Relaxed structures: ScInTe2

In ScInTe2, every Sc atom was replaced by Sb or Bi. Each began in the structure of ScInTe2, and the atoms and the lattice relaxed within its symmetry.

ScInTe2 (R-3m), relaxed in BEEF-vdW (VASP):
{"group": "R-3m", "cell": {"a": 4.285, "c": 24.416}, "sites": [["In", "3b", 0, 0, 0.5], ["Sc", "3a", 0, 0, 0], ["Te", "6c", 0, 0, 0.2652]]}

ScInTe2 (R-3m), relaxed in SCAN (VASP):
{"group": "R-3m", "cell": {"a": 4.241, "c": 23.802}, "sites": [["In", "3b", 0, 0, 0.5], ["Sc", "3a", 0, 0, 0], ["Te", "6c", 0, 0, 0.2636]]}

SbInTe2 (R-3m), relaxed in BEEF-vdW (VASP):
{"group": "R-3m", "cell": {"a": 4.541, "c": 23.175}, "sites": [["In", "3b", 0, 0, 0.5], ["Sb", "3a", 0, 0, 0], ["Te", "6c", 0, 0, 0.2576]]}

BiInTe2 (R-3m), relaxed in BEEF-vdW (VASP):
{"group": "R-3m", "cell": {"a": 4.626, "c": 23.424}, "sites": [["Bi", "3a", 0, 0, 0], ["In", "3b", 0, 0, 0.5], ["Te", "6c", 0, 0, 0.2563]]}

BiInTe2 (R-3m), relaxed in SCAN (VASP):
{"group": "R-3m", "cell": {"a": 4.531, "c": 22.331}, "sites": [["Bi", "3a", 0, 0, 0], ["In", "3b", 0, 0, 0.5], ["Te", "6c", 0, 0, 0.2521]]}
